Relaxed structures from a DFT study of O2 on Se's site in free-standing monolayer 1T-HfSe2

They can include metastable forms and reference structures, such as a clean host or a free molecule. Learned potentials proposed many of the starting structures, and made any amorphous part.

A slab (Hf36O2Se71, charge +2), relaxed in r2SCAN+rVV10:
109
Lattice="22.5286 0 0 -11.2643 19.5103 0 0 0 19" pbc="T T F"
Se 1.67 4.491 7.492
Se 4.023 4.654 7.855
Se -1.763 7.44 8.027
Se 16.821 7.554 8.031
Se -3.735 10.844 8.048
Se 1.828 1.061 8.134
Se 20.539 1.069 8.111
Se 18.835 4.187 8.126
Se 13.003 7.652 8.129
Se 2.123 7.768 8.072
Se 0.063 10.856 8.14
Se 14.955 10.871 8.143
Se -5.652 14.121 8.15
Se 16.849 1.011 8.181
Se 5.585 1.133 8.21
Se 9.359 1.109 8.216
Se 13.131 1.092 8.23
Se 15.085 4.327 8.245
Se 11.24 4.371 8.248
Se -1.867 14.114 8.158
Se 1.901 14.099 8.238
Se 13.095 14.117 8.215
Se 3.734 17.329 8.246
Se 7.483 17.256 8.206
Se -7.548 17.368 8.193
Se -3.786 17.366 8.187
Se -0.008 17.355 8.219
Se 11.222 17.361 8.198
Se 7.433 4.386 8.263
Se 9.391 7.627 8.306
Se 5.756 7.709 8.274
Se 3.807 10.879 8.288
Se 7.536 10.873 8.325
Se 11.232 10.854 8.274
Se 5.632 14.071 8.29
Se 9.375 14.073 8.269
Hf 0.314 6.354 9.306
Hf -3.763 6.522 9.386
O -0.417 4.423 9.452
Hf 14.813 6.638 9.512
Hf -1.85 9.739 9.591
Hf -5.621 9.794 9.593
Hf 3.669 0.043 9.736
Hf 22.457 0.072 9.725
Hf 16.915 3.115 9.706
Hf 1.389 3.185 9.735
Hf -7.506 13.045 9.707
Hf -3.761 13.019 9.662
Hf -0.014 13.008 9.729
Hf -5.673 16.288 9.747
Hf -1.904 16.262 9.748
Hf 7.474 19.423 9.699
Hf -3.803 19.497 9.746
Hf 11.229 0.001 9.77
Hf 20.616 3.115 9.824
Hf 5.61 3.219 9.82
Hf 13.135 3.243 9.769
Hf 9.373 3.252 9.759
Hf 3.865 6.634 9.773
Hf 1.88 9.794 9.797
Hf 13.12 9.855 9.8
Hf 11.253 13.059 9.825
Hf 5.608 16.233 9.827
Hf 1.844 16.25 9.801
Hf 9.385 16.269 9.787
Hf 13.111 16.298 9.752
Hf 3.712 19.457 9.808
Hf 7.51 6.549 9.871
Hf 11.191 6.515 9.863
Hf 5.662 9.84 9.891
Hf 9.393 9.798 9.905
Hf 3.744 13.027 9.851
Hf 7.512 13.037 9.884
O -0.161 2.048 10.425
Se -0.019 8.405 11.045
Se -3.746 8.617 11.061
Se 3.516 2.296 11.174
Se 1.93 5.425 11.166
Se 15.089 8.612 11.19
Se -1.9 11.826 11.208
Se -5.615 11.882 11.212
Se 18.762 2.003 11.331
Se 7.446 2.181 11.328
Se 11.245 2.19 11.328
Se 15.045 2.197 11.322
Se 5.596 5.427 11.345
Se 13.256 5.472 11.273
Se 13.193 11.947 11.345
Se -3.781 15.138 11.267
Se -7.526 15.186 11.296
Se -0.053 15.159 11.317
Se -1.926 18.438 11.311
Se 5.615 18.425 11.339
Se -9.467 18.502 11.304
Se -5.696 18.456 11.297
Se 9.387 18.459 11.309
Se 17.432 5.249 11.437
Se 9.393 5.398 11.394
Se 3.745 8.704 11.375
Se 7.522 8.691 11.449
Se 11.315 8.688 11.389
Se 1.818 11.925 11.353
Se 5.625 11.975 11.447
Se 9.414 11.966 11.43
Se 3.716 15.198 11.389
Se 7.514 15.222 11.392
Se 11.275 15.213 11.361
Se 1.832 18.439 11.355
Se -2.694 5.264 11.508

A slab (Hf36O2Se71), relaxed in r2SCAN+rVV10:
109
Lattice="22.5286 0 0 -11.2643 19.5103 0 0 0 19" pbc="T T F"
Se 1.959 1.027 7.588
Se 0.045 4.396 7.623
Se 20.568 0.996 7.668
Se 5.679 1.09 7.73
Se 3.767 4.323 7.716
Se 14.94 4.361 7.741
Se 15.023 10.854 7.746
Se -5.615 14.086 7.747
Se -7.493 17.315 7.719
Se 11.259 17.382 7.741
Se 9.418 1.099 7.795
Se 13.199 1.093 7.845
Se 7.533 4.339 7.79
Se 18.83 4.263 7.835
Se 11.238 4.356 7.786
Se -1.89 7.573 7.771
Se 1.891 7.589 7.773
Se 5.634 7.579 7.792
Se 9.375 7.593 7.796
Se 13.104 7.615 7.758
Se 16.916 7.586 7.751
Se -3.731 10.831 7.764
Se 0.013 10.82 7.791
Se 3.757 10.826 7.808
Se 7.501 10.843 7.796
Se 11.243 10.866 7.771
Se -1.852 14.078 7.774
Se 1.892 14.072 7.799
Se 5.639 14.08 7.8
Se 9.38 14.135 7.791
Se 13.135 14.111 7.75
Se -3.726 17.338 7.753
Se 0.033 17.334 7.788
Se 3.77 17.313 7.798
Se 16.938 1.091 7.899
Se 7.515 17.489 7.917
Hf 0.019 0.145 9.222
Hf 1.769 3.165 9.189
Hf 16.837 3.382 9.19
Hf -7.5 19.502 9.229
Hf -1.694 3.063 9.34
Hf 5.588 3.243 9.293
Hf 13.046 3.328 9.288
Hf 0.009 6.447 9.282
Hf -3.729 6.487 9.347
Hf 3.742 6.464 9.31
Hf 15.004 6.586 9.299
Hf -1.862 9.732 9.343
Hf -5.619 9.772 9.296
Hf 9.375 9.786 9.342
Hf 13.133 9.807 9.297
Hf -7.51 13.035 9.303
Hf -3.745 13.006 9.317
Hf 11.258 13.064 9.323
Hf -1.866 16.249 9.321
Hf -9.411 16.3 9.293
Hf -5.632 16.258 9.298
Hf 5.711 16.266 9.343
Hf 9.376 16.356 9.329
Hf -3.743 19.495 9.309
Hf 0.023 19.488 9.339
Hf 9.339 3.243 9.381
Hf 7.494 6.506 9.36
Hf 11.241 6.562 9.367
Hf 1.883 9.731 9.363
Hf 5.622 9.751 9.361
Hf 0.01 12.981 9.351
Hf 3.773 13.004 9.371
Hf 7.524 13.028 9.35
Hf 1.894 16.211 9.376
Hf 3.789 19.402 9.355
Hf 18.817 0.323 9.704
O 0.099 2.134 9.886
O 19.697 1.959 10.448
Se 3.682 2.156 10.797
Se -1.844 5.31 10.843
Se 1.85 5.295 10.823
Se 16.848 5.492 10.844
Se -5.64 18.432 10.837
Se -9.395 18.504 10.803
Se 7.488 2.153 10.888
Se 11.308 2.177 10.902
Se 5.611 5.387 10.883
Se 9.384 5.426 10.913
Se 13.146 5.439 10.875
Se -0.002 8.615 10.88
Se 3.754 8.621 10.901
Se -3.763 8.659 10.882
Se 7.517 8.671 10.909
Se 11.278 8.704 10.896
Se 15.013 8.707 10.862
Se -5.634 11.925 10.86
Se -1.883 11.908 10.89
Se 1.877 11.901 10.912
Se 5.65 11.916 10.915
Se 9.407 11.94 10.899
Se 13.151 11.946 10.866
Se -7.509 15.197 10.852
Se -3.753 15.174 10.866
Se -0.007 15.16 10.902
Se 3.769 15.153 10.914
Se 7.552 15.185 10.916
Se 11.29 15.21 10.878
Se -1.871 18.421 10.882
Se 1.869 18.399 10.916
Se 9.53 18.501 10.919
Se 5.604 18.345 10.964
Se 14.966 2.053 11.082
Se 17.348 2.122 11.412

A slab (Hf36O2Se71), relaxed in r2SCAN+rVV10:
109
Lattice="22.5286 0 0 -11.2643 19.5103 0 0 0 19" pbc="T T F"
Se 1.995 1.014 7.697
Se 20.617 0.985 7.727
Se 0.062 4.404 7.701
Se 3.774 4.319 7.829
Se 14.871 4.38 7.813
Se 5.689 1.079 7.872
Se 9.407 1.088 7.936
Se 13.151 1.094 7.945
Se 16.934 1.057 7.908
Se 18.83 4.231 7.899
Se 7.521 4.337 7.916
Se 11.234 4.337 7.94
Se -1.884 7.572 7.865
Se 1.892 7.591 7.878
Se 5.635 7.582 7.908
Se 9.37 7.595 7.922
Se 13.09 7.618 7.883
Se 16.902 7.579 7.852
Se -3.74 10.834 7.892
Se 0.009 10.83 7.911
Se 3.758 10.834 7.921
Se 7.505 10.849 7.922
Se 15.018 10.849 7.89
Se 11.246 10.863 7.909
Se -5.616 14.079 7.907
Se -1.862 14.081 7.922
Se 1.886 14.087 7.927
Se 5.64 14.09 7.916
Se 9.39 14.126 7.916
Se 13.143 14.098 7.899
Se -7.479 17.3 7.871
Se -3.729 17.331 7.917
Se 0.018 17.336 7.935
Se 3.76 17.337 7.912
Se 11.283 17.362 7.859
Se 7.531 17.457 7.989
Hf 16.771 3.333 9.211
Hf 0.054 0.13 9.316
Hf -1.623 3.093 9.332
Hf 1.81 3.164 9.288
Hf 5.611 3.243 9.426
Hf 18.782 6.446 9.404
Hf 0.011 6.469 9.388
Hf 3.744 6.469 9.422
Hf 14.993 6.562 9.407
Hf -1.875 9.722 9.45
Hf -5.622 9.752 9.424
Hf 13.127 9.786 9.444
Hf -9.398 16.285 9.434
Hf 5.689 16.293 9.449
Hf 9.391 16.335 9.448
Hf -7.481 19.496 9.369
Hf 9.363 3.248 9.504
Hf 13.095 3.27 9.489
Hf 7.494 6.504 9.48
Hf 11.24 6.526 9.482
Hf 1.885 9.743 9.469
Hf 5.626 9.756 9.477
Hf 9.378 9.775 9.476
Hf -7.508 13.017 9.459
Hf -3.745 12.996 9.469
Hf 0.01 12.985 9.482
Hf 3.773 13.018 9.482
Hf 7.52 13.032 9.474
Hf 11.26 13.047 9.467
Hf -5.624 16.248 9.463
Hf -1.865 16.246 9.481
Hf 1.897 16.237 9.5
Hf -3.74 19.497 9.471
Hf 0.012 19.495 9.487
Hf 3.774 19.474 9.459
Hf 18.838 0.232 9.661
O 0.104 2.137 9.951
O 19.716 1.964 10.524
Se 3.671 2.159 10.921
Se -1.847 5.26 10.904
Se 1.845 5.291 10.92
Se 16.856 5.441 10.907
Se -9.404 18.508 10.932
Se 7.474 2.162 11.025
Se 15.056 2.186 11.028
Se 5.602 5.393 11.004
Se 9.373 5.429 11.044
Se 13.148 5.448 11.006
Se -3.756 8.614 10.976
Se -0.003 8.604 10.987
Se 3.748 8.623 11.01
Se 7.505 8.671 11.033
Se 11.267 8.692 11.025
Se 15.018 8.681 10.985
Se -5.63 11.899 11.005
Se -1.874 11.887 11.019
Se 1.885 11.898 11.03
Se 5.645 11.922 11.032
Se 9.394 11.942 11.029
Se 13.145 11.935 11.014
Se -7.513 15.187 11.007
Se -3.749 15.159 11.027
Se 0.01 15.159 11.04
Se 3.78 15.168 11.029
Se 7.545 15.206 11.024
Se 11.284 15.21 11.012
Se -5.646 18.43 10.994
Se -1.871 18.418 11.04
Se 1.897 18.427 11.039
Se 5.624 18.398 11.032
Se 9.524 18.516 10.998
Se 11.267 2.168 11.051
Se 17.934 2.157 11.303

A slab (Hf36O2Se71), relaxed in r2SCAN+rVV10:
109
Lattice="22.5286 0 0 -11.2643 19.5103 0 0 0 19" pbc="T T F"
Se 11.264 17.34 7.742
Se 11.265 4.298 7.845
Se 0.001 4.416 7.848
Se 5.636 7.601 7.844
Se 9.389 7.578 7.794
Se 13.14 7.578 7.795
Se 16.893 7.601 7.845
Se 11.265 10.843 7.768
Se 7.489 10.853 7.809
Se 15.041 10.853 7.81
Se 9.37 14.099 7.779
Se 13.159 14.099 7.778
Se -7.48 17.373 7.834
Se 7.48 17.373 7.835
Se 5.642 1.107 7.909
Se 9.385 1.06 7.902
Se 13.145 1.06 7.903
Se 16.886 1.107 7.911
Se 1.932 1.18 7.851
Se 20.596 1.181 7.852
Se 7.473 4.3 7.87
Se 15.057 4.3 7.872
Se -3.683 10.815 7.931
Se 3.683 10.815 7.931
Se -5.588 14.097 7.863
Se -1.847 14.076 7.947
Se 1.847 14.076 7.947
Se 5.588 14.097 7.864
Se 0 17.331 7.931
Se -3.731 17.35 7.908
Se 3.731 17.35 7.909
Se 3.631 4.29 8.016
Se 18.898 4.291 8.018
Se 0 10.798 8.024
Se -1.756 7.513 8.102
Se 1.756 7.513 8.101
Hf -0.001 0.113 9.304
Hf 11.265 6.497 9.349
Hf 9.385 9.761 9.331
Hf 13.145 9.761 9.332
Hf 11.265 13.025 9.314
Hf -9.406 16.294 9.313
Hf 9.405 16.294 9.314
Hf 3.695 0.05 9.408
Hf 18.831 0.049 9.41
Hf 9.367 3.248 9.422
Hf 13.16 3.248 9.423
Hf 3.758 6.494 9.43
Hf 7.504 6.497 9.37
Hf 15.025 6.497 9.372
Hf 18.77 6.493 9.432
Hf -5.622 9.752 9.404
Hf 5.624 9.752 9.403
Hf -7.506 13.02 9.363
Hf 7.506 13.02 9.363
Hf -5.645 16.278 9.425
Hf 5.645 16.277 9.426
Hf 7.48 0.013 9.482
Hf 11.264 0.002 9.478
Hf 15.047 0.013 9.484
Hf 5.553 3.271 9.481
Hf 16.974 3.271 9.484
Hf -3.747 12.99 9.467
Hf 3.747 12.99 9.467
Hf -1.883 16.254 9.494
Hf 1.882 16.253 9.495
Hf -1.86 9.673 9.594
Hf 1.861 9.674 9.593
Hf 0 12.969 9.552
Hf -1.587 3.271 9.754
Hf 1.586 3.271 9.754
Hf 0 6.185 9.921
O 0 1.902 10.17
O -0.001 4.22 10.649
Se 9.407 5.439 10.94
Se 13.121 5.44 10.941
Se 7.55 8.681 10.925
Se 11.264 8.683 10.895
Se 14.978 8.681 10.926
Se 9.408 11.929 10.894
Se 13.121 11.929 10.894
Se -7.555 15.182 10.922
Se 7.555 15.181 10.923
Se 11.265 15.18 10.882
Se -9.446 18.428 10.911
Se 9.446 18.428 10.912
Se 7.512 2.181 11.013
Se 11.264 2.19 10.995
Se 15.016 2.182 11.015
Se 5.731 5.433 10.999
Se 16.797 5.433 11.001
Se -3.85 8.705 11.045
Se 3.851 8.704 11.043
Se -5.679 11.933 10.969
Se 5.68 11.932 10.968
Se -3.786 15.176 11.014
Se 3.786 15.175 11.014
Se -5.667 18.422 10.991
Se -1.882 18.433 11.034
Se 1.882 18.433 11.035
Se 5.667 18.422 10.992
Se 3.7 2.136 11.057
Se 18.829 2.136 11.059
Se -1.907 11.934 11.086
Se 1.908 11.933 11.086
Se 0 15.188 11.062
Se 0 8.644 11.195
Se -2.255 5.541 11.258
Se 2.255 5.54 11.256

A slab (Hf36O2Se71), relaxed in r2SCAN+rVV10:
109
Lattice="22.5286 0 0 -11.2643 19.5103 0 0 0 19" pbc="T T F"
Se 0.104 4.367 7.115
Se 1.981 1.019 7.253
Se 20.604 1.088 7.265
Se 16.901 1.031 7.44
Se 5.692 1.084 7.445
Se 3.781 4.319 7.388
Se 1.895 7.578 7.398
Se -7.47 17.317 7.44
Se 7.528 17.319 7.442
Se 11.285 17.387 7.413
Se 9.428 1.095 7.518
Se 13.17 1.106 7.536
Se 7.549 4.341 7.508
Se 18.764 4.367 7.469
Se -1.969 7.604 7.471
Se 5.653 7.572 7.495
Se -3.761 10.848 7.486
Se 0.018 10.84 7.474
Se 3.776 10.819 7.498
Se 7.534 10.824 7.534
Se -5.61 14.086 7.502
Se -1.861 14.088 7.501
Se 1.905 14.081 7.5
Se 5.656 14.072 7.506
Se 9.41 14.081 7.492
Se 13.157 14.09 7.499
Se -3.723 17.341 7.497
Se 0.027 17.347 7.512
Se 3.775 17.324 7.499
Se 11.313 4.346 7.574
Se 15.089 4.375 7.632
Se 9.421 7.58 7.562
Se 13.152 7.615 7.567
Se 11.288 10.83 7.555
Se 15.036 10.827 7.551
Se 17.037 7.475 7.709
Hf 1.782 3.169 8.816
Hf -1.673 3.319 8.834
Hf -0.077 6.404 8.845
Hf 3.772 0.001 8.946
Hf 0.011 0.209 8.859
Hf 7.591 19.494 8.948
Hf 17.016 3.12 8.967
Hf 5.618 3.246 8.994
Hf 3.718 6.459 8.968
Hf -1.869 9.72 9.017
Hf 1.87 9.702 9.015
Hf 0.011 12.979 9.048
Hf -9.381 16.308 8.985
Hf -5.612 16.259 9.048
Hf 9.443 16.289 8.981
Hf -3.735 19.508 9.05
Hf 9.407 3.24 9.088
Hf 13.192 3.248 9.143
Hf 7.498 6.491 9.08
Hf 14.991 6.62 9.074
Hf -5.568 9.73 9.082
Hf 5.629 9.736 9.068
Hf 9.396 9.758 9.113
Hf 13.159 9.807 9.145
Hf -7.471 13.02 9.066
Hf -3.728 12.997 9.07
Hf 3.763 12.985 9.06
Hf 7.526 13.009 9.075
Hf 11.285 13.035 9.066
Hf 1.897 16.235 9.059
Hf 5.661 16.248 9.051
Hf -1.853 16.251 9.061
Hf 0.029 19.506 9.078
Hf 3.775 19.477 9.068
Hf 11.256 6.494 9.154
Hf -3.505 6.312 9.359
O 0.023 2.223 9.477
O -1.652 5.27 9.569
Se 1.756 5.288 10.443
Se 3.645 2.183 10.47
Se 19.01 2.216 10.473
Se -0.002 8.521 10.516
Se -9.442 18.546 10.476
Se 9.498 18.535 10.491
Se 15.101 2.112 10.615
Se 7.482 2.172 10.597
Se 5.58 5.392 10.575
Se 3.732 8.6 10.573
Se 7.5 8.656 10.641
Se -3.678 8.758 10.639
Se -5.61 11.939 10.631
Se -1.846 11.912 10.601
Se 1.888 11.871 10.592
Se 5.645 11.909 10.621
Se 9.409 11.948 10.638
Se -7.52 15.224 10.586
Se -3.742 15.183 10.611
Se 0.024 15.161 10.61
Se 3.789 15.163 10.611
Se 7.571 15.209 10.586
Se 11.288 15.236 10.581
Se -1.865 18.425 10.616
Se 1.91 18.408 10.624
Se 5.727 18.442 10.565
Se -5.653 18.454 10.568
Se 11.282 2.155 10.655
Se 16.777 5.182 10.742
Se 9.376 5.406 10.663
Se 13.176 5.431 10.679
Se 11.274 8.686 10.678
Se 15.05 8.696 10.688
Se 13.164 11.972 10.653
Se 18.759 5.649 11.885

A slab (Hf36O2Se71, charge +1, net moment 1 μB), relaxed in r2SCAN+rVV10:
109
Lattice="22.5286 0 0 -11.2643 19.5103 0 0 0 19" pbc="T T F"
Se 0.998 4.576 7.447
Se 16.82 7.564 8.025
Se -3.738 10.843 8.04
Se 16.853 1.024 8.131
Se 1.874 1.119 8.054
Se 20.536 1.123 8.07
Se 3.798 4.421 8.084
Se -1.81 7.469 8.051
Se 13.037 7.632 8.101
Se 2.077 7.702 8.061
Se 0.041 10.835 8.113
Se 14.97 10.864 8.096
Se -5.637 14.125 8.096
Se -1.865 14.114 8.118
Se 9.382 14.069 8.143
Se 13.114 14.112 8.113
Se 7.485 17.275 8.102
Se -7.521 17.384 8.114
Se 11.238 17.374 8.076
Se 5.613 1.127 8.166
Se 9.371 1.103 8.193
Se 13.133 1.091 8.193
Se 18.867 4.207 8.153
Se 15.094 4.329 8.224
Se 7.495 4.353 8.214
Se 11.264 4.352 8.224
Se 5.733 7.64 8.184
Se 9.418 7.599 8.227
Se 3.789 10.85 8.191
Se 7.535 10.845 8.208
Se 11.249 10.837 8.179
Se 1.89 14.09 8.162
Se 5.628 14.065 8.173
Se 3.732 17.332 8.166
Se -3.766 17.38 8.151
Se -0.006 17.36 8.173
Hf 0.207 6.378 9.4
Hf 18.734 6.541 9.418
Hf 14.832 6.629 9.518
Hf -0.025 0.132 9.606
Hf -5.629 9.811 9.585
Hf -1.854 9.751 9.607
Hf -3.759 13.032 9.625
Hf -7.508 13.061 9.639
Hf -9.412 16.32 9.629
Hf 7.505 19.418 9.628
Hf 7.458 0.015 9.736
Hf 11.235 0 9.743
Hf 3.669 0.084 9.672
Hf 16.908 3.109 9.678
Hf 9.344 3.243 9.75
Hf 13.126 3.233 9.746
Hf 1.425 3.311 9.676
Hf 5.53 3.258 9.741
Hf 3.83 6.538 9.698
Hf 1.896 9.751 9.742
Hf 13.117 9.852 9.738
Hf -0.003 12.999 9.679
Hf 3.751 13 9.747
Hf 7.512 13.019 9.749
Hf 11.253 13.058 9.705
Hf 1.852 16.241 9.73
Hf 5.619 16.221 9.72
Hf -5.668 16.31 9.683
Hf -1.903 16.27 9.706
Hf 9.406 16.276 9.656
Hf 3.727 19.449 9.749
Hf 7.503 6.511 9.772
Hf 11.196 6.499 9.812
Hf 5.653 9.786 9.774
Hf 9.387 9.779 9.794
Hf 20.613 3.124 9.875
O -0.489 4.531 9.867
O -0.112 2.057 10.328
Se -0.024 8.486 11.089
Se -3.77 8.644 11.079
Se 3.525 2.255 11.179
Se 1.963 5.469 11.204
Se 15.069 8.637 11.171
Se -5.63 11.913 11.177
Se -1.899 11.863 11.188
Se -7.542 15.201 11.212
Se -3.784 15.152 11.222
Se 11.277 15.214 11.236
Se 9.423 18.45 11.194
Se -9.475 18.494 11.202
Se -5.703 18.45 11.248
Se 18.755 1.974 11.314
Se 7.447 2.186 11.291
Se 11.269 2.175 11.308
Se 15.056 2.166 11.287
Se 5.636 5.425 11.303
Se 13.255 5.463 11.256
Se 3.765 8.689 11.297
Se 7.524 8.683 11.339
Se 11.302 8.698 11.316
Se 1.847 11.924 11.277
Se 5.641 11.952 11.319
Se 9.413 11.964 11.306
Se 13.175 11.964 11.261
Se -0.034 15.155 11.26
Se 3.742 15.177 11.288
Se 7.533 15.206 11.261
Se -1.911 18.427 11.281
Se 1.855 18.416 11.299
Se 5.636 18.398 11.255
Se 17.313 5.255 11.424
Se 9.399 5.408 11.35
Se -2.82 5.259 11.553

A slab (Hf36O2Se71, charge +1, net moment 1 μB), relaxed in r2SCAN+rVV10:
109
Lattice="22.5286 0 0 -11.2643 19.5103 0 0 0 19" pbc="T T F"
Se 0.107 4.359 7.118
Se 1.984 1.014 7.251
Se 20.615 1.085 7.262
Se 16.914 1.027 7.42
Se 5.692 1.076 7.432
Se 3.78 4.309 7.379
Se 1.896 7.568 7.388
Se -7.465 17.314 7.424
Se 7.536 17.316 7.425
Se 11.29 17.384 7.399
Se 9.429 1.086 7.495
Se 13.173 1.097 7.508
Se 7.548 4.331 7.487
Se 11.314 4.336 7.545
Se 18.772 4.363 7.467
Se -1.961 7.594 7.463
Se 5.654 7.563 7.475
Se 9.421 7.572 7.533
Se 13.159 7.606 7.54
Se -3.753 10.838 7.466
Se 0.023 10.831 7.455
Se 3.778 10.81 7.477
Se 7.534 10.817 7.508
Se 11.29 10.823 7.525
Se 15.046 10.818 7.526
Se -5.604 14.081 7.478
Se -1.856 14.081 7.477
Se 1.912 14.074 7.475
Se 5.66 14.065 7.482
Se 9.413 14.076 7.469
Se 13.163 14.085 7.473
Se -3.72 17.335 7.476
Se 0.031 17.339 7.486
Se 3.783 17.317 7.472
Se 15.093 4.366 7.605
Se 17.047 7.464 7.694
Hf 1.788 3.164 8.819
Hf -1.665 3.314 8.84
Hf -0.072 6.398 8.847
Hf 0.016 0.206 8.86
Hf -7.491 19.504 8.94
Hf 7.597 19.491 8.939
Hf 17.016 3.113 8.953
Hf 5.624 3.238 8.983
Hf 3.724 6.452 8.957
Hf -1.864 9.712 9.004
Hf 1.877 9.697 8.999
Hf 5.637 9.73 9.048
Hf -7.467 13.012 9.041
Hf -3.723 12.99 9.048
Hf 0.017 12.971 9.024
Hf 3.771 12.979 9.039
Hf 11.293 13.029 9.038
Hf -1.848 16.244 9.038
Hf 1.902 16.228 9.033
Hf 5.671 16.242 9.028
Hf -9.377 16.301 8.968
Hf -5.609 16.251 9.031
Hf 9.45 16.285 8.964
Hf -3.732 19.501 9.032
Hf 3.781 19.469 9.038
Hf 9.412 3.234 9.066
Hf 13.197 3.241 9.115
Hf 7.505 6.484 9.058
Hf 11.263 6.49 9.121
Hf 14.998 6.609 9.055
Hf -5.561 9.722 9.067
Hf 9.404 9.753 9.085
Hf 13.168 9.799 9.114
Hf 7.535 13.004 9.051
Hf 0.033 19.499 9.054
Hf -3.502 6.307 9.358
O 0.029 2.216 9.481
O -1.649 5.267 9.572
Se 1.77 5.287 10.441
Se 3.657 2.178 10.466
Se 19.005 2.206 10.466
Se 0.008 8.521 10.509
Se 5.728 18.434 10.547
Se -9.431 18.529 10.469
Se 9.502 18.524 10.483
Se 11.288 2.147 10.632
Se 15.102 2.103 10.593
Se 7.492 2.165 10.582
Se 5.592 5.388 10.562
Se 9.386 5.401 10.64
Se 3.741 8.597 10.559
Se 7.508 8.651 10.618
Se -3.671 8.76 10.629
Se -5.605 11.935 10.611
Se -1.837 11.912 10.583
Se 1.895 11.868 10.574
Se 5.653 11.904 10.6
Se 9.415 11.94 10.614
Se 13.168 11.964 10.628
Se -7.512 15.211 10.567
Se -3.733 15.175 10.592
Se 0.034 15.157 10.587
Se 3.796 15.159 10.588
Se 7.576 15.201 10.567
Se 11.294 15.224 10.562
Se -5.642 18.444 10.556
Se -1.855 18.418 10.596
Se 1.919 18.402 10.599
Se 16.767 5.173 10.731
Se 13.178 5.423 10.654
Se 11.279 8.679 10.651
Se 15.051 8.691 10.666
Se 18.735 5.653 11.882

A slab (Hf36O2Se71, charge +1, net moment 1 μB), relaxed in r2SCAN+rVV10:
109
Lattice="22.5286 0 0 -11.2643 19.5103 0 0 0 19" pbc="T T F"
Se 1.97 1.018 7.596
Se 0.052 4.386 7.606
Se 20.582 0.987 7.657
Se 5.685 1.082 7.748
Se 3.777 4.31 7.709
Se 14.942 4.354 7.736
Se -1.888 7.573 7.745
Se 1.897 7.584 7.743
Se 16.915 7.586 7.737
Se 15.026 10.858 7.747
Se -7.483 17.312 7.74
Se 11.272 17.378 7.745
Se 9.418 1.094 7.807
Se 13.194 1.091 7.841
Se 7.539 4.328 7.792
Se 11.242 4.35 7.789
Se 18.834 4.256 7.815
Se 5.643 7.571 7.771
Se 9.38 7.587 7.786
Se 13.107 7.613 7.753
Se -3.732 10.838 7.756
Se 0.012 10.823 7.768
Se 3.763 10.825 7.775
Se 7.509 10.84 7.773
Se 11.252 10.863 7.763
Se -5.613 14.09 7.764
Se -1.858 14.082 7.777
Se 1.888 14.074 7.778
Se 5.646 14.08 7.77
Se 9.391 14.133 7.777
Se 13.147 14.111 7.757
Se -3.727 17.336 7.775
Se 0.026 17.334 7.79
Se 3.768 17.315 7.778
Se 16.945 1.087 7.879
Se 7.525 17.485 7.895
Hf 0.024 0.148 9.233
Hf 1.776 3.163 9.185
Hf 16.845 3.373 9.18
Hf -1.692 3.063 9.326
Hf 5.595 3.242 9.303
Hf 13.056 3.324 9.293
Hf 0.013 6.444 9.255
Hf -3.723 6.483 9.325
Hf 3.746 6.463 9.289
Hf 15.01 6.581 9.289
Hf -1.858 9.729 9.323
Hf 1.887 9.729 9.332
Hf -5.615 9.768 9.288
Hf 5.628 9.75 9.333
Hf 9.381 9.785 9.327
Hf 13.139 9.803 9.296
Hf -7.506 13.032 9.317
Hf -3.742 13.001 9.328
Hf 0.015 12.98 9.337
Hf 3.777 13.001 9.339
Hf 7.531 13.027 9.326
Hf 11.263 13.061 9.318
Hf -1.861 16.245 9.338
Hf -9.406 16.298 9.308
Hf -5.626 16.254 9.328
Hf 5.714 16.263 9.315
Hf 9.384 16.354 9.322
Hf 3.793 19.404 9.34
Hf -7.496 19.498 9.251
Hf -3.739 19.492 9.333
Hf 0.026 19.486 9.346
Hf 9.347 3.244 9.391
Hf 7.499 6.506 9.351
Hf 11.248 6.56 9.363
Hf 1.901 16.211 9.36
Hf 18.823 0.318 9.689
O 0.101 2.135 9.882
O 19.694 1.96 10.428
Se 3.68 2.164 10.808
Se -1.837 5.316 10.822
Se 1.855 5.305 10.805
Se 16.859 5.492 10.831
Se -9.393 18.502 10.82
Se 7.492 2.159 10.904
Se 11.317 2.175 10.911
Se 5.611 5.397 10.878
Se 9.386 5.432 10.914
Se 13.151 5.442 10.873
Se 0.008 8.616 10.854
Se 3.758 8.626 10.874
Se -3.754 8.655 10.866
Se 7.515 8.676 10.894
Se 11.276 8.706 10.891
Se 15.019 8.703 10.857
Se -5.628 11.916 10.868
Se -1.87 11.9 10.884
Se 1.89 11.898 10.888
Se 5.652 11.915 10.888
Se 9.402 11.94 10.886
Se 13.148 11.942 10.87
Se -7.508 15.192 10.872
Se -3.743 15.167 10.887
Se 0.009 15.152 10.9
Se 3.78 15.15 10.89
Se 7.547 15.183 10.897
Se 11.286 15.205 10.881
Se 5.614 18.344 10.944
Se -5.636 18.435 10.864
Se -1.86 18.419 10.9
Se 1.884 18.393 10.909
Se 9.527 18.496 10.914
Se 14.97 2.049 11.076
Se 17.354 2.12 11.404
